Relaxed structures: P63/mmc V2AlC(0001) on Fm-3m MgO(100)

6 cells of V2AlC(0001) on 5 of MgO(100), with [11-20] along [011]; the film is strained by +2.8% and −1.1% in the plane and −0.5% along its normal. The learned potential PET-MAD placed the film on the substrate, for up to three pairs of terminations. DFT then relaxed up to 6 Å on each side of the interface, with the rest of the substrate held and the rest of the film rigid, and the same atoms of each slab alone.

The interface (12 Al, 12 C, 45 Mg, 45 O and 24 V atoms), relaxed in r2SCAN+rVV10:
138
Lattice="2.9591 0 0 0 14.7953 0 0 0 44.8" pbc="T T F"
Mg 2.956 0 7.3
O 1.477 1.479 7.284
Mg 2.956 2.959 7.3
O 1.477 4.438 7.284
Mg 2.956 5.918 7.3
O 1.477 7.398 7.284
Mg 2.956 8.877 7.3
O 1.477 10.357 7.284
Mg 2.956 11.836 7.3
O 1.477 13.316 7.284
O 2.956 -0.001 9.407
Mg 1.477 1.479 9.389
O 2.956 2.958 9.407
Mg 1.477 4.438 9.389
O 2.956 5.918 9.407
Mg 1.477 7.398 9.389
O 2.956 8.877 9.407
Mg 1.477 10.357 9.389
O 2.956 11.836 9.407
Mg 1.477 13.316 9.389
Mg 2.957 0 11.483
O 1.478 1.479 11.501
Mg 2.957 2.959 11.483
O 1.478 4.438 11.501
Mg 2.957 5.918 11.483
O 1.478 7.397 11.501
Mg 2.957 8.877 11.483
O 1.478 10.356 11.501
Mg 2.957 11.836 11.483
O 1.478 13.315 11.501
O 0 0 13.583
Mg 1.48 1.479 13.583
O 0 2.959 13.583
Mg 1.48 4.439 13.583
O 0 5.918 13.583
Mg 1.48 7.398 13.583
O 0 8.877 13.583
Mg 1.48 10.357 13.583
O 0 11.836 13.583
Mg 1.48 13.316 13.583
Mg 0 0 15.676
O 1.48 1.479 15.676
Mg 0 2.959 15.676
O 1.48 4.439 15.676
Mg 0 5.918 15.676
O 1.48 7.398 15.676
Mg 0 8.877 15.676
O 1.48 10.357 15.676
Mg 0 11.836 15.676
O 1.48 13.316 15.676
O 0 0 17.768
Mg 1.48 1.479 17.768
O 0 2.959 17.768
Mg 1.48 4.439 17.768
O 0 5.918 17.768
Mg 1.48 7.398 17.768
O 0 8.877 17.768
Mg 1.48 10.357 17.768
O 0 11.836 17.768
Mg 1.48 13.316 17.768
Mg 2.957 0.001 19.86
O 1.478 1.483 19.858
Mg 0 2.961 19.855
O 1.481 4.437 19.86
Mg 0.003 5.92 19.865
O 1.484 7.398 19.874
Mg 0.005 8.88 19.879
O 1.481 10.358 19.879
Mg 2.958 11.836 19.875
O 1.477 13.319 19.868
Mg 1.484 1.485 21.947
O 2.954 0.023 21.953
O 2.959 2.958 21.953
Mg 1.474 4.434 21.953
O 0.005 5.896 21.96
Mg 1.495 7.392 21.98
O 0.014 8.874 21.988
Mg 1.485 10.361 21.995
O 2.952 11.854 21.98
Mg 1.466 13.328 21.968
Mg 2.931 0.028 24.044
Mg 2.947 2.959 24.036
O 1.559 1.508 24.088
O 1.403 4.391 24.093
Mg 0.045 5.892 24.059
O 1.546 7.331 24.067
Mg 2.922 8.858 24.114
O 1.502 10.381 24.098
Mg 0.035 11.876 24.094
O 1.401 13.395 24.066
V 2.171 1.562 26.445
V 0.855 4.164 26.468
V 0.845 13.808 26.528
V 2.18 6.685 26.625
V 2.202 11.387 26.747
V 0.827 9.097 26.813
C 0.74 2.427 27.489
C 2.291 4.922 27.567
C 2.279 14.721 27.558
C 0.736 7.384 27.735
C 0.758 12.275 27.747
C 2.282 9.838 27.889
V 0.777 0.773 28.696
V 2.249 3.217 28.669
V 0.782 5.673 28.757
V 2.254 13.15 28.822
V 2.248 8.149 28.888
V 0.783 10.68 28.945
Al 2.256 1.576 30.963
Al 0.776 4.042 30.963
Al 2.256 6.508 30.963
Al 0.776 8.974 30.963
Al 2.256 11.44 30.963
Al 0.776 13.905 30.963
V 0.778 0.769 33.104
V 2.257 3.235 33.104
V 0.778 5.701 33.104
V 2.257 8.166 33.104
V 0.778 10.632 33.104
V 2.257 13.098 33.104
C 0.778 2.419 34.227
C 2.258 4.885 34.227
C 0.778 7.351 34.227
C 2.258 9.817 34.227
C 0.778 12.283 34.227
C 2.258 14.748 34.227
V 2.259 1.603 35.34
V 0.779 4.069 35.34
V 2.259 6.534 35.34
V 0.779 9 35.34
V 2.259 11.466 35.34
V 0.779 13.932 35.34
Al 0.783 0.796 37.536
Al 2.262 3.262 37.536
Al 0.783 5.728 37.536
Al 2.262 8.194 37.536
Al 0.783 10.66 37.536
Al 2.262 13.125 37.536

The strained slab of P63/mmc V2AlC(0001) alone (12 Al, 12 C and 24 V atoms), relaxed in r2SCAN+rVV10:
48
Lattice="2.9591 0 0 0 14.7953 0 0 0 24" pbc="T T F"
V 2.269 1.65 6.54
V 0.789 4.116 6.54
V 2.269 6.581 6.54
V 0.789 9.047 6.54
V 2.269 11.513 6.54
V 0.789 13.979 6.54
C 0.79 2.455 7.568
C 2.269 4.92 7.568
C 0.79 7.386 7.568
C 2.269 9.852 7.568
C 0.79 12.318 7.568
C 2.269 14.784 7.568
V 0.79 0.803 8.712
V 2.269 3.269 8.712
V 0.79 5.735 8.712
V 2.269 8.2 8.712
V 0.79 10.666 8.712
V 2.269 13.132 8.712
Al 2.269 1.604 10.873
Al 0.789 4.07 10.873
Al 2.269 6.536 10.873
Al 0.789 9.002 10.873
Al 2.269 11.468 10.873
Al 0.789 13.934 10.873
V 0.791 0.797 13.014
V 2.27 3.263 13.014
V 0.791 5.729 13.014
V 2.27 8.195 13.014
V 0.791 10.661 13.014
V 2.27 13.126 13.014
C 0.792 2.447 14.137
C 2.271 4.913 14.137
C 0.792 7.379 14.137
C 2.271 9.845 14.137
C 0.792 12.311 14.137
C 2.271 14.777 14.137
V 2.272 1.631 15.25
V 0.792 4.097 15.25
V 2.272 6.562 15.25
V 0.792 9.028 15.25
V 2.272 11.494 15.25
V 0.792 13.96 15.25
Al 0.796 0.824 17.446
Al 2.275 3.29 17.446
Al 0.796 5.756 17.446
Al 2.275 8.222 17.446
Al 0.796 10.688 17.446
Al 2.275 13.153 17.446

The interface (12 Al, 12 C, 45 Mg, 45 O and 24 V atoms), relaxed in r2SCAN+rVV10:
138
Lattice="2.9591 0 0 0 14.7953 0 0 0 44.8" pbc="T T F"
Mg 2.956 0 7.143
O 1.477 1.479 7.127
Mg 2.956 2.959 7.143
O 1.477 4.438 7.127
Mg 2.956 5.918 7.143
O 1.477 7.398 7.127
Mg 2.956 8.877 7.143
O 1.477 10.357 7.127
Mg 2.956 11.836 7.143
O 1.477 13.316 7.127
O 2.956 -0.001 9.25
Mg 1.477 1.479 9.231
O 2.956 2.958 9.25
Mg 1.477 4.438 9.231
O 2.956 5.918 9.25
Mg 1.477 7.398 9.231
O 2.956 8.877 9.25
Mg 1.477 10.357 9.231
O 2.956 11.836 9.25
Mg 1.477 13.316 9.231
Mg 2.957 0 11.325
O 1.478 1.479 11.343
Mg 2.957 2.959 11.325
O 1.478 4.438 11.343
Mg 2.957 5.918 11.325
O 1.478 7.397 11.343
Mg 2.957 8.877 11.325
O 1.478 10.356 11.343
Mg 2.957 11.836 11.325
O 1.478 13.315 11.343
O 0 0 13.425
Mg 1.48 1.479 13.425
O 0 2.959 13.425
Mg 1.48 4.439 13.425
O 0 5.918 13.425
Mg 1.48 7.398 13.425
O 0 8.877 13.425
Mg 1.48 10.357 13.425
O 0 11.836 13.425
Mg 1.48 13.316 13.425
Mg 0 0 15.518
O 1.48 1.479 15.518
Mg 0 2.959 15.518
O 1.48 4.439 15.518
Mg 0 5.918 15.518
O 1.48 7.398 15.518
Mg 0 8.877 15.518
O 1.48 10.357 15.518
Mg 0 11.836 15.518
O 1.48 13.316 15.518
O 0 0 17.61
Mg 1.48 1.479 17.61
O 0 2.959 17.61
Mg 1.48 4.439 17.61
O 0 5.918 17.61
Mg 1.48 7.398 17.61
O 0 8.877 17.61
Mg 1.48 10.357 17.61
O 0 11.836 17.61
Mg 1.48 13.316 17.61
O 1.48 1.481 19.716
Mg 0 2.964 19.707
O 1.48 4.41 19.721
Mg 0 5.922 19.712
O 1.48 7.392 19.691
Mg 0 8.881 19.705
O 1.48 10.366 19.693
Mg 0 11.832 19.715
O 1.48 13.344 19.722
Mg 0 14.791 19.709
Mg 1.48 1.481 21.772
Mg 1.48 4.447 21.83
O 0.001 5.903 21.77
Mg 1.48 7.402 21.792
O 0.001 8.882 21.775
Mg 1.48 10.358 21.806
O 0.001 11.85 21.782
Mg 1.48 13.307 21.829
O 0.001 0.064 21.886
O 0.001 2.899 21.898
O 1.48 7.39 23.842
O 1.48 4.457 23.86
Mg 0.001 5.951 23.892
Mg 0.001 8.872 23.903
O 1.48 10.362 23.88
Mg 0.001 11.819 23.926
O 1.48 13.317 23.85
Mg 0.001 3.069 24.049
Mg 0.001 14.694 24.024
O 1.482 1.456 24.476
Al 1.482 1.517 26.416
Al 0.004 3.87 26.923
Al 1.483 6.453 26.909
Al 1.484 11.279 26.905
Al 0.004 13.611 26.93
Al 0.004 8.785 27.032
V 0.004 0.645 28.884
V 1.483 3.087 29.004
V 0.004 5.559 29.035
V 1.484 8.009 29.107
V 0.004 10.477 29.07
V 1.483 12.935 29.052
C 0.004 2.268 30.076
C 1.484 4.732 30.127
C 1.483 14.629 30.05
C 0.004 7.197 30.186
C 1.484 9.677 30.183
C 0.004 12.149 30.16
V 1.483 1.464 31.188
V 0.004 3.913 31.228
V 0.004 13.839 31.208
V 1.484 6.369 31.271
V 0.004 8.859 31.285
V 1.484 11.34 31.269
Al 0.004 0.673 33.384
Al 1.484 3.139 33.384
Al 0.004 5.605 33.384
Al 1.484 8.071 33.384
Al 0.004 10.537 33.384
Al 1.484 13.003 33.384
V 1.485 1.481 35.533
V 0.005 3.947 35.533
V 1.485 6.412 35.533
V 0.005 8.878 35.533
V 1.485 11.344 35.533
V 0.005 13.81 35.533
C 0.002 2.296 36.655
C 1.482 4.761 36.655
C 0.002 7.227 36.655
C 1.482 9.693 36.655
C 0.002 12.159 36.655
C 1.482 14.625 36.655
V 0.001 0.642 37.706
V 1.48 3.107 37.706
V 0.001 5.573 37.706
V 1.48 8.039 37.706
V 0.001 10.505 37.706
V 1.48 12.971 37.706

The strained slab of P63/mmc V2AlC(0001) alone (12 Al, 12 C and 24 V atoms), relaxed in r2SCAN+rVV10:
48
Lattice="2.9591 0 0 0 14.7953 0 0 0 24" pbc="T T F"
Al 1.486 1.415 6.625
Al 0.006 3.881 6.625
Al 1.486 6.347 6.625
Al 0.006 8.812 6.625
Al 1.486 11.278 6.625
Al 0.006 13.744 6.625
V 0.006 0.607 8.764
V 1.486 3.072 8.764
V 0.006 5.538 8.764
V 1.486 8.004 8.764
V 0.006 10.47 8.764
V 1.486 12.936 8.764
C 0.006 2.264 9.874
C 1.486 4.729 9.874
C 0.006 7.195 9.874
C 1.486 9.661 9.874
C 0.006 12.127 9.874
C 1.486 14.593 9.874
V 1.486 1.452 10.986
V 0.006 3.918 10.986
V 1.486 6.383 10.986
V 0.006 8.849 10.986
V 1.486 11.315 10.986
V 0.006 13.781 10.986
Al 0.006 0.658 13.125
Al 1.486 3.124 13.125
Al 0.006 5.59 13.125
Al 1.486 8.056 13.125
Al 0.006 10.522 13.125
Al 1.486 12.988 13.125
V 1.486 1.466 15.274
V 0.007 3.932 15.274
V 1.486 6.398 15.274
V 0.007 8.863 15.274
V 1.486 11.329 15.274
V 0.007 13.795 15.274
C 0.004 2.281 16.396
C 1.484 4.747 16.396
C 0.004 7.213 16.396
C 1.484 9.678 16.396
C 0.004 12.144 16.396
C 1.484 14.61 16.396
V 0.003 0.627 17.447
V 1.482 3.093 17.447
V 0.003 5.558 17.447
V 1.482 8.024 17.447
V 0.003 10.49 17.447
V 1.482 12.956 17.447
